Relaxed structures from a DFT study of these cases:
- an O vacancy with added N near the interface of amorphous HfO2 on amorphous InGa3Zn2O8
- an O vacancy near the interface of amorphous HfO2 on amorphous InGa3Zn2O8

They can include metastable forms and reference structures, such as a clean host or a free molecule. Learned potentials proposed many of the starting structures, and made any amorphous part.

A periodic cell (Ga30Hf40In10NO159Zn20, charge +2, net moment 1 μB), relaxed in r2SCAN:
260
Lattice="11 0 0 0 11 0 0 0 25.96" pbc="T T T"
O 6.305 8.391 0.044
Ga 0.845 4.842 0.198
O 0.592 1.32 0.367
Ga 1.803 9.337 0.544
O 4.515 5.736 0.738
O 4.281 10.978 0.661
O 0.472 8.081 0.861
O 3.44 8.441 0.911
Zn 4.737 1.893 0.958
O 10.251 5.836 0.971
In 9.725 2.41 1.089
O 7.634 9.967 1.324
Zn 7.225 0.854 1.712
O 1.825 5.504 1.677
O 7.176 5.843 1.692
Zn 7.067 7.918 1.784
In 9.811 9.786 1.809
O 1.063 10.366 1.927
Ga 1.398 1.287 2.11
O 6.21 2.588 2.136
Zn 5.707 4.551 2.078
Ga 4.495 9.752 2.083
O 3.149 2.022 2.162
Ga 0.52 6.761 2.282
O 8.96 7.809 2.311
O 0.576 3.023 2.381
O 9.3 0.806 2.453
O 8.873 3.688 2.541
Ga 8.893 5.57 2.516
In 3.477 6.746 2.467
Zn 2.621 3.832 2.694
O 5.243 8.061 2.857
O 5.787 0.047 2.971
O 1.722 7.845 3.163
O 4.246 4.867 3.368
O 3.363 10.152 3.482
Zn 7.56 2.826 3.639
O 10.573 5.793 3.563
Zn 4.062 1.005 3.678
Ga 1.513 9.657 3.717
Ga 0.166 4.058 3.896
O 1.166 0.734 4.045
O 10.322 9.6 3.957
O 8.145 6.037 4.253
In 10.085 0.759 4.496
In 9.067 7.918 4.486
Ga 6.749 10.614 4.463
O 1.898 4.276 4.556
Ga 5.469 7.842 4.717
O 7.112 8.854 4.688
O 8.022 0.943 4.923
O 3.488 6.87 4.857
O 10.231 2.931 5.01
O 6.595 3.532 5.084
Ga 3.485 5.016 5.16
O 3.681 1.939 5.251
Ga 7.216 5.16 5.534
O 1.647 9.342 5.588
O 5.892 6.397 5.734
O 5.872 0.199 5.968
In 1.921 1.15 5.997
Ga 2.778 8.023 6.081
Zn 5.076 2.838 6.154
O 4.591 8.647 6.346
O 9.759 7.864 6.444
O 10.813 0.279 6.545
Zn 0.033 9.281 6.682
Ga 7.469 1.048 6.758
Ga 10.474 3.336 6.785
O 4.091 4.473 6.832
Ga 4.761 10.329 7.115
O 10.521 5.098 7.229
O 7.947 5.156 7.248
O 1.096 2.596 7.269
Zn 5.654 7.17 7.445
O 3.064 10.992 7.421
O 6.328 2.269 7.554
O 9.115 2.262 7.559
Ga 9.112 6.588 7.61
O 2.053 7.43 7.667
O 8.325 10.699 7.776
Zn 0.941 5.873 8.102
Ga 9.934 0.575 8.209
O 7.414 7.591 8.232
In 7.729 3.562 8.625
O 5.806 10.347 8.614
Ga 4.236 4.595 8.745
O 0.423 9.801 8.666
O 4.548 6.591 8.937
Ga 7.463 9.356 8.857
Ga 2.232 10.286 8.916
Zn 1.831 2.475 8.965
Zn 5.524 1.423 9.152
O 3.804 2.791 9.17
O 10.227 6.869 9.18
O 2.335 5.387 9.439
Ga 2.845 7.348 9.405
O 6.043 4.564 9.522
O 3.499 9.121 9.569
O 2.043 0.713 10.028
O 9.908 0.945 10.046
O 7.206 2.008 10.043
Ga 10.746 8.663 10.016
O 8.962 9.28 10.122
In 6.349 6.543 10.234
O 8.856 4.142 10.451
O 6.438 8.752 10.506
O 0.932 3.022 10.601
Ga 9.594 5.844 10.65
O 1.377 7.796 10.593
Ga 4.883 9.802 10.708
O 4.955 0.629 10.812
Ga 8.296 0.883 11.002
Zn 0.511 0.471 11.139
Ga 1.703 4.619 11.07
In 3.45 1.943 11.209
O 8.189 6.815 11.199
Zn 7.14 3.46 11.446
O 3.426 4.043 11.578
O 0.071 5.338 11.632
Ga 7.988 8.753 11.686
O 0.13 9.607 11.83
In 10.21 3.086 12.002
O 5.241 6.552 11.992
O 7.74 10.635 12.223
O 4.49 9.277 12.418
O 8.286 2.097 12.477
Ga 1.211 8.078 12.486
Ga 4.021 5.396 12.604
O 0.028 1.304 12.842
N 5.984 4.05 12.819
O 2.335 6.405 12.849
O 2.932 0.968 12.95
Zn 5.748 8.016 13.238
O 1.333 3.702 13.319
O 10.683 7.375 13.344
O 7.652 8.219 13.397
Zn 10.373 10.401 13.442
O 9.725 4.214 13.725
Zn 3.499 10.211 13.686
Hf 0.31 5.49 13.812
Hf 7.441 0.802 14.085
Hf 1.647 1.944 14.106
O 2.082 8.69 14.102
O 4.189 5.364 14.449
Zn 8.972 7.454 14.555
O 5.77 2.051 14.684
O 8.935 10.671 14.75
Hf 3.161 7.099 14.848
O 4.938 8.037 15.003
O 0.514 10.789 15.008
Hf 5.447 3.991 15.128
O 8.545 2.139 15.286
O 6.114 10.64 15.277
O 7.157 4.953 15.377
O 1.637 5.75 15.352
O 3.203 2.612 15.468
O 10.015 5.955 15.517
O 3.226 10.675 15.553
Hf 8.975 4.14 15.683
O 0.584 2.111 15.82
Hf 9.99 0.876 16.089
Hf 4.621 0.989 16.118
O 7.938 7.867 16.191
Hf 1.456 9.528 16.247
Hf 6.187 8.896 16.468
O 2.67 7.8 16.676
O 10.937 8.087 16.695
O 10.9 4.111 16.974
Hf 0.573 6.158 17.028
O 5.343 4.033 17.108
Hf 1.864 3.035 17.166
O 10.246 10.401 17.478
O 5.948 1.258 17.624
O 8.38 4.348 17.618
O 5.449 7.237 17.572
Hf 9.133 8.524 17.761
O 9.501 1.837 17.864
O 3.487 1.891 17.883
Hf 6.792 5.679 17.864
O 7.538 9.788 17.886
O 2.149 10.16 17.945
O 2.116 4.894 17.994
O 4.964 9.768 17.955
Hf 3.655 8.159 18.492
O 1.046 1.883 18.608
O 8.196 6.901 18.712
Hf 5.258 2.866 18.837
Hf 10.018 3.674 18.84
O 10.704 5.805 18.877
O 1.638 7.6 19.057
Hf 6.397 10.979 19.232
Hf 10.043 0.445 19.254
Hf 2.647 0.567 19.349
O 6.052 4.818 19.464
O 10.104 8.489 19.566
O 3.808 6.492 19.682
O 6.907 2.131 19.811
Hf 1.744 5.69 19.917
O 4.615 0.981 20.007
O 3.254 9.483 20.134
O 8.347 10.836 20.142
O 8.797 4.551 20.19
O 0.742 10.845 20.196
O 0.662 3.971 20.316
O 9.818 2.124 20.439
O 4.152 3.474 20.44
Hf 9.438 6.512 20.442
Hf 0.932 8.825 20.56
O 6.13 9.774 20.946
O 2.334 1.658 21.163
Hf 4.705 5.352 21.194
Hf 7.622 3.287 21.29
O 0.372 6.822 21.283
O 8.05 7.705 21.338
Hf 0.519 2.351 21.51
O 2.623 5.614 21.747
Hf 8.091 9.648 21.815
Hf 4.359 9.073 21.88
Hf 4.183 2.039 22.014
O 6.609 4.91 21.997
O 5.282 7.2 22.027
O 10.253 9.499 21.96
O 2.265 8.46 22.18
O 9.107 5.679 22.437
O 6.204 2.167 22.508
O 4.2 10.988 22.532
O 4.21 3.996 22.911
Hf 7.221 6.672 22.934
O 8.682 2.817 22.953
O 0.442 3.503 23.132
Hf 1.603 6.777 23.083
O 0.401 0.954 23.226
O 7.187 8.712 23.51
O 8.644 10.789 23.506
Hf 10.651 10.174 23.765
Hf 9.626 4.395 23.888
O 3.144 1.733 24.04
O 0.292 8.213 23.989
O 4.287 8.939 24.035
Hf 7.075 2.192 24.386
O 3.089 6.379 24.421
O 0.293 5.801 24.534
O 5.784 5.972 24.471
Hf 3.89 10.876 24.561
O 6.041 0.321 24.674
Hf 1.235 2.192 24.653
O 8.476 6.524 24.713
Hf 4.111 4.482 24.799
O 1.896 10.282 24.948
O 8.019 3.887 25.098
Hf 7.473 9.976 25.119
Hf 4.62 7.453 25.348
O 5.405 3.007 25.398
Hf 10.159 7.355 25.408
O 10.649 3.497 25.535
O 2.306 3.828 25.481
O 9.561 9.422 25.53
Zn 7.177 5.452 25.794
O 8.153 1.228 25.92

A periodic cell (Ga30Hf40In10NO159Zn20, charge +3), relaxed in r2SCAN:
260
Lattice="11 0 0 0 11 0 0 0 25.96" pbc="T T T"
Ga 0.885 4.868 0.192
O 0.642 1.342 0.359
Ga 1.836 9.378 0.538
O 4.3 10.994 0.64
O 4.533 5.755 0.701
O 0.578 8.053 0.801
O 10.293 5.852 0.938
O 3.472 8.472 0.898
Zn 4.78 1.896 0.972
In 9.752 2.443 1.083
O 7.717 9.967 1.321
Zn 7.298 0.858 1.727
O 1.851 5.514 1.685
O 7.2 5.883 1.699
Zn 7.1 7.982 1.778
In 9.809 9.825 1.832
O 1.051 10.372 1.931
Ga 1.419 1.299 2.115
O 6.228 2.626 2.129
Zn 5.733 4.585 2.057
Ga 4.519 9.778 2.083
O 3.173 2.029 2.165
Ga 0.527 6.789 2.269
O 9.068 7.797 2.326
O 0.609 3.035 2.376
In 3.486 6.77 2.445
O 9.357 0.866 2.465
O 8.909 3.726 2.541
Ga 8.917 5.609 2.51
Zn 2.654 3.843 2.692
O 5.246 8.072 2.854
O 5.793 0.054 2.984
O 1.73 7.862 3.168
O 4.27 4.897 3.365
O 3.367 10.173 3.473
Zn 7.557 2.882 3.602
O 10.606 5.8 3.554
Zn 4.082 1.021 3.679
Ga 1.534 9.671 3.73
Ga 0.193 4.075 3.876
O 10.333 9.643 4.013
O 1.198 0.752 4.065
O 8.182 6.048 4.273
In 10.106 0.803 4.493
In 9.078 7.942 4.476
Ga 6.758 10.619 4.468
O 1.927 4.26 4.575
Ga 5.474 7.836 4.703
O 7.112 8.854 4.7
O 8.039 0.937 4.937
O 3.508 6.882 4.869
O 10.269 2.957 5.017
O 6.666 3.524 5.135
Ga 3.505 5.028 5.156
O 3.732 1.98 5.252
Ga 7.248 5.178 5.544
O 1.662 9.332 5.611
O 5.906 6.398 5.739
O 5.905 0.18 6.011
In 1.955 1.245 5.995
Ga 2.777 8.008 6.099
Zn 5.112 2.878 6.164
O 4.59 8.654 6.375
O 9.753 7.887 6.453
O 10.851 0.341 6.57
Zn 0.003 9.339 6.61
Ga 7.476 1.077 6.748
Ga 10.501 3.352 6.781
O 4.108 4.511 6.868
Ga 4.772 10.338 7.141
O 1.136 2.671 7.306
O 10.591 5.102 7.279
O 7.994 5.163 7.266
O 3.093 0.05 7.411
Zn 5.633 7.212 7.42
O 6.323 2.266 7.594
O 9.14 2.284 7.565
Ga 9.215 6.547 7.576
O 2.113 7.347 7.696
O 8.332 10.739 7.789
Ga 9.956 0.599 8.224
Zn 1.031 5.807 8.196
O 7.401 7.587 8.249
In 7.756 3.548 8.619
O 0.405 9.784 8.633
O 5.792 10.293 8.691
Ga 4.28 4.646 8.766
Ga 7.491 9.37 8.81
Ga 2.19 10.344 8.854
Zn 1.788 2.625 9.03
O 4.614 6.649 9.008
Zn 5.469 1.512 9.22
O 10.265 6.847 9.189
O 3.82 2.886 9.276
Ga 2.869 7.386 9.434
O 3.44 9.171 9.549
O 6.097 4.585 9.556
O 2.465 5.427 9.61
O 1.924 0.769 9.938
Ga 10.741 8.642 9.96
O 9.938 1.002 10.072
O 7.186 2.027 10.073
In 6.491 6.575 10.101
O 8.954 9.259 10.056
O 8.925 4.091 10.438
Ga 9.653 5.793 10.633
O 1.363 7.791 10.613
O 6.432 8.691 10.586
Ga 4.894 9.819 10.597
O 1.22 3.132 10.808
O 4.872 0.64 10.851
Ga 8.322 0.946 11.013
Zn 0.532 0.38 11.192
In 3.305 1.953 11.22
O 8.255 6.783 11.192
Ga 1.964 4.815 11.343
Zn 7.136 3.533 11.43
Ga 8.052 8.708 11.636
O 0.058 5.256 11.679
O 0.001 9.556 11.82
In 10.315 3.101 12.008
O 3.494 3.839 12.156
O 7.966 10.612 12.233
O 4.442 9.154 12.306
O 5.822 5.811 12.351
O 8.117 2.142 12.521
Ga 1.072 8.046 12.469
O 2.576 0.749 12.732
N 6.144 4.691 12.713
O 2.133 6.204 12.829
O 10.821 1.223 12.852
Zn 9.958 10.347 13.327
O 10.563 7.378 13.369
O 7.674 8.21 13.362
Zn 5.835 8.465 13.359
Zn 3.362 10.136 13.481
O 1.144 3.484 13.598
O 9.623 4.204 13.732
Hf 0.175 5.498 13.82
Ga 2.902 3.912 13.926
O 2.067 8.605 13.997
Hf 7.348 0.924 14.062
Hf 1.414 1.332 14.259
O 4.13 5.129 14.601
Zn 8.909 7.419 14.606
O 5.677 2.08 14.702
Hf 3.156 6.956 14.674
O 8.696 10.693 14.829
O 4.916 7.882 14.94
O 0.256 10.652 14.935
Hf 5.715 4.051 15.112
O 5.939 10.558 15.052
O 8.398 2.194 15.335
O 2.946 2.599 15.295
O 1.622 5.639 15.302
O 2.863 10.91 15.285
O 7.307 5.126 15.434
O 10.034 5.971 15.554
Hf 9.068 4.131 15.767
O 0.428 1.941 15.935
Hf 4.6 0.765 16.172
Hf 9.775 0.832 16.157
O 7.916 7.885 16.206
Hf 1.396 9.442 16.153
Hf 6.119 8.879 16.405
O 2.586 7.716 16.523
O 10.877 8.116 16.712
O 5.416 4.058 17.047
O 10.901 4.101 16.957
Hf 0.62 6.202 17.038
Hf 1.769 2.999 17.144
O 4.627 9.918 17.363
O 10.027 10.407 17.546
O 5.968 1.246 17.576
O 8.378 4.368 17.649
O 5.423 7.335 17.595
O 3.459 1.873 17.769
Hf 6.81 5.718 17.845
Hf 9.041 8.544 17.81
O 2.02 10.162 17.826
O 9.447 1.875 17.905
O 7.323 9.731 17.939
O 2.11 4.853 17.96
Hf 3.581 8.15 18.395
O 1.014 1.857 18.617
O 8.165 6.908 18.738
Hf 5.263 2.895 18.784
O 10.694 5.801 18.834
Hf 10.02 3.696 18.883
O 1.613 7.58 18.955
Hf 6.515 0.119 19.316
Hf 2.677 0.539 19.3
Hf 10.13 0.507 19.279
O 6.032 4.849 19.41
O 3.782 6.503 19.617
O 10.089 8.454 19.561
O 6.935 2.183 19.771
O 4.653 0.993 19.911
Hf 1.762 5.685 19.897
O 3.394 9.503 19.962
O 8.422 10.88 20.139
O 8.795 4.559 20.193
O 0.818 10.803 20.164
O 0.686 3.981 20.287
O 4.184 3.479 20.4
O 9.864 2.152 20.478
Hf 9.442 6.508 20.459
Hf 0.884 8.798 20.538
O 6.19 9.845 20.929
O 2.377 1.66 21.084
Hf 4.721 5.377 21.163
O 0.393 6.804 21.248
Hf 7.627 3.307 21.334
O 8.079 7.722 21.331
Hf 0.58 2.379 21.532
O 2.648 5.614 21.71
Hf 4.393 9.09 21.833
Hf 8.137 9.661 21.839
O 10.307 9.507 21.93
Hf 4.204 2.068 22.015
O 6.621 4.936 21.964
O 5.308 7.228 21.965
O 2.316 8.456 22.047
O 9.119 5.687 22.421
O 4.22 0.005 22.479
O 6.23 2.169 22.477
O 4.242 4.02 22.88
Hf 7.247 6.699 22.942
O 8.701 2.85 22.968
O 0.485 3.534 23.124
Hf 1.655 6.79 23.07
O 0.453 0.978 23.201
O 7.236 8.73 23.493
O 8.713 10.787 23.496
Hf 10.712 10.193 23.76
Hf 9.646 4.435 23.914
O 0.361 8.232 23.94
O 3.181 1.75 23.99
O 4.295 8.952 23.974
Hf 7.111 2.215 24.414
O 5.818 5.999 24.442
O 3.128 6.394 24.372
O 0.338 5.818 24.499
Hf 3.941 10.889 24.533
O 6.08 0.323 24.653
Hf 1.278 2.214 24.657
O 8.535 6.534 24.692
Hf 4.156 4.51 24.788
O 1.928 10.313 24.928
O 8.035 3.933 25.099
Hf 7.522 9.994 25.161
Hf 4.656 7.494 25.342
O 5.424 3.015 25.384
Hf 10.225 7.385 25.388
O 10.69 3.516 25.523
O 2.346 3.851 25.462
O 9.637 9.432 25.505
Zn 7.212 5.514 25.801
O 8.206 1.27 25.878
O 6.313 8.41 25.951

A periodic cell (Ga30Hf40In10NO159Zn20, charge +4, net moment 1 μB), relaxed in r2SCAN:
260
Lattice="11 0 0 0 11 0 0 0 25.96" pbc="T T T"
O 6.366 8.246 0.026
Ga 0.88 4.8 0.231
O 0.593 1.233 0.353
Ga 1.851 9.24 0.577
O 4.541 5.653 0.686
O 0.684 7.838 0.747
O 4.343 10.913 0.667
O 3.51 8.383 0.935
Zn 4.792 1.837 0.981
O 10.263 5.741 0.95
In 9.739 2.366 1.11
O 7.655 9.896 1.379
O 1.851 5.427 1.726
O 7.224 5.794 1.665
Zn 7.273 0.803 1.751
Zn 7.112 7.882 1.845
In 9.764 9.775 1.889
O 1.014 10.256 1.911
Ga 1.401 1.208 2.107
O 3.159 1.944 2.137
O 6.228 2.551 2.139
Zn 5.768 4.506 2.098
Ga 4.544 9.698 2.118
Ga 0.522 6.705 2.299
O 9.108 7.724 2.311
O 0.603 2.955 2.369
O 9.333 0.798 2.496
Ga 8.912 5.503 2.531
In 3.478 6.695 2.5
O 8.895 3.631 2.567
Zn 2.668 3.751 2.705
O 5.264 7.989 2.878
O 5.778 10.989 3.012
O 1.705 7.797 3.188
O 4.284 4.821 3.362
O 3.345 10.095 3.455
Zn 7.574 2.756 3.644
O 10.593 5.709 3.57
Zn 4.065 0.942 3.671
Ga 1.505 9.611 3.722
Ga 0.213 3.988 3.889
O 1.189 0.672 4.027
O 10.332 9.571 4.022
O 8.143 6.004 4.246
In 10.108 0.737 4.514
In 9.113 7.857 4.487
Ga 6.775 10.561 4.474
O 1.943 4.2 4.572
Ga 5.52 7.785 4.725
O 7.155 8.798 4.684
O 8.041 0.895 4.941
O 3.501 6.801 4.852
O 10.299 2.875 5.032
O 6.62 3.482 5.09
O 3.706 1.883 5.244
Ga 3.528 4.951 5.166
Ga 7.229 5.114 5.526
O 1.687 9.323 5.6
O 5.902 6.343 5.755
O 5.91 0.132 5.996
In 1.952 1.093 5.988
Ga 2.804 7.982 6.048
Zn 5.108 2.765 6.141
O 4.615 8.583 6.348
O 10.858 0.236 6.538
O 9.777 7.812 6.462
Zn 0.053 9.239 6.656
Ga 7.501 0.987 6.769
Ga 10.545 3.266 6.803
O 4.134 4.408 6.857
Ga 4.783 10.261 7.117
O 1.16 2.529 7.311
O 10.508 5.027 7.264
O 7.928 5.138 7.259
O 3.111 10.975 7.446
O 9.16 2.205 7.549
Zn 5.675 7.122 7.463
O 6.35 2.218 7.556
Ga 9.122 6.542 7.619
O 2.081 7.375 7.636
O 8.367 10.649 7.809
Zn 0.994 5.816 7.965
Ga 9.996 0.528 8.191
O 7.411 7.528 8.317
In 7.776 3.51 8.572
O 5.83 10.243 8.622
O 0.467 9.787 8.67
Ga 4.286 4.546 8.757
Ga 7.491 9.31 8.877
Ga 2.27 10.279 8.939
Zn 1.957 2.375 8.987
O 4.587 6.506 8.977
Zn 5.59 1.288 9.138
O 10.205 6.868 9.186
O 3.895 2.775 9.268
O 2.335 5.349 9.37
Ga 2.839 7.292 9.377
O 3.51 9.049 9.537
O 6.12 4.475 9.675
O 7.303 1.877 9.945
O 10.022 0.897 10.023
Ga 10.774 8.645 9.992
O 2.208 0.697 10.091
O 8.983 9.238 10.166
In 6.358 6.511 10.293
O 8.842 4.162 10.419
O 0.843 2.99 10.514
Ga 9.567 5.867 10.633
O 1.372 7.755 10.596
O 6.426 8.709 10.606
Ga 4.837 9.724 10.724
O 5.047 0.525 10.836
Ga 8.41 0.816 10.919
Ga 1.644 4.567 10.924
Zn 0.632 0.56 11.136
In 3.704 1.977 11.32
Zn 7.074 3.397 11.266
O 8.189 6.797 11.339
O 3.29 4.073 11.627
O 0.07 5.333 11.594
Ga 7.989 8.716 11.733
In 10.194 3.107 11.911
O 0.285 9.698 11.858
O 5.26 6.37 12.072
O 7.963 10.606 12.232
O 8.353 2.091 12.371
O 4.279 9.167 12.398
O 5.599 2.925 12.533
Ga 1.221 8.126 12.479
Ga 3.872 5.412 12.669
O 0.085 1.396 12.86
O 2.969 1.044 13.015
O 2.269 6.491 12.968
O 10.61 7.449 13.247
Zn 5.598 7.936 13.172
O 1.246 3.79 13.399
O 7.473 8.353 13.488
Zn 10.639 10.489 13.487
O 9.558 4.278 13.616
N 6.114 2.66 13.718
Hf 0.173 5.54 13.726
Zn 3.404 10.233 13.667
Hf 7.738 0.763 13.958
Hf 1.647 2.025 14.126
O 6.686 3.813 14.202
O 1.938 8.728 14.234
O 4.09 5.343 14.52
Zn 8.911 7.658 14.459
O 9.207 10.726 14.79
Hf 2.983 7.089 14.943
O 4.854 8.012 15.013
O 0.802 0.145 15.06
O 6.202 10.921 15.075
O 8.653 2.174 15.259
O 9.624 6.063 15.301
O 3.46 2.537 15.412
Hf 8.534 4.224 15.367
O 1.342 5.837 15.421
O 3.383 10.535 15.595
Hf 5.066 4.005 15.701
O 0.739 2.511 15.967
Hf 10.2 1.108 16.147
Hf 6.027 9.107 16.197
Hf 4.695 0.861 16.278
O 6.828 5.169 16.309
O 7.764 8.216 16.338
Hf 1.417 9.616 16.329
O 2.62 7.883 16.737
O 10.836 8.05 16.698
O 5.925 2.467 16.763
Hf 10.987 6.008 16.906
O 9.761 4.295 17.003
Hf 2.275 3.078 17.22
O 10.628 10.475 17.346
O 4.072 4.276 17.379
O 5.489 10.552 17.666
O 5.357 7.822 17.768
Hf 9.216 8.777 17.766
O 3.69 1.7 17.921
O 9.678 1.799 17.963
O 1.394 4.716 17.959
Hf 6.668 6.306 17.951
O 2.357 10.137 17.989
O 8.13 10.418 18.242
Hf 3.401 8.229 18.612
O 1.323 2.063 18.665
O 8.337 7.058 18.683
Hf 5.276 3.028 18.817
Hf 10.409 3.532 18.889
O 10.674 5.966 18.934
O 5.986 4.971 19.177
Hf 9.886 0.281 19.345
O 1.534 7.788 19.273
Hf 2.732 0.584 19.444
O 3.618 6.396 19.542
Hf 6.558 0.097 19.559
O 6.967 2.225 19.642
O 10.021 9.027 19.594
O 8.802 4.386 19.802
Hf 1.601 5.792 19.928
O 4.756 1.058 20.044
O 3.517 9.591 20.13
O 0.78 10.931 20.228
O 9.954 2.078 20.442
O 4.175 3.505 20.403
O 0.665 4.014 20.478
Hf 9.387 6.273 20.476
O 8.324 0.118 20.664
Hf 0.776 8.941 20.771
O 6.236 9.708 20.987
O 2.447 1.658 21.218
Hf 4.582 5.355 21.192
Hf 7.784 3.288 21.317
O 0.23 6.84 21.337
O 8.185 7.597 21.398
Hf 0.593 2.236 21.596
O 2.558 5.66 21.727
O 6.554 4.87 21.776
Hf 4.418 9.075 21.947
O 5.286 7.17 21.951
Hf 8.185 9.568 21.992
Hf 4.279 2.059 22.082
O 2.295 8.481 22.15
O 10.302 9.494 22.123
O 8.97 5.215 22.217
O 6.31 2.171 22.425
O 4.302 10.993 22.558
O 4.215 4.019 22.887
Hf 7.184 6.557 22.896
O 8.755 2.687 22.997
O 0.496 3.422 23.176
Hf 1.637 6.781 23.155
O 0.48 0.883 23.256
O 7.214 8.597 23.542
O 8.71 10.684 23.666
Hf 9.657 4.32 23.943
O 0.328 8.183 24.037
Hf 10.735 10.152 23.973
O 3.207 1.708 24.063
O 4.31 8.901 24.054
Hf 7.162 2.093 24.404
O 5.835 5.904 24.42
O 3.136 6.345 24.392
O 0.322 5.739 24.503
O 8.615 6.328 24.512
Hf 3.94 10.843 24.603
O 6.092 0.239 24.669
Hf 1.289 2.163 24.697
Hf 4.161 4.424 24.842
O 1.926 10.224 24.984
O 8.041 3.818 25.104
Hf 7.489 9.893 25.241
O 5.443 2.926 25.355
Hf 10.188 7.28 25.45
Hf 4.672 7.403 25.389
O 2.345 3.797 25.504
O 10.692 3.439 25.555
O 9.62 9.312 25.641
Zn 7.238 5.426 25.771
O 8.207 1.186 25.924
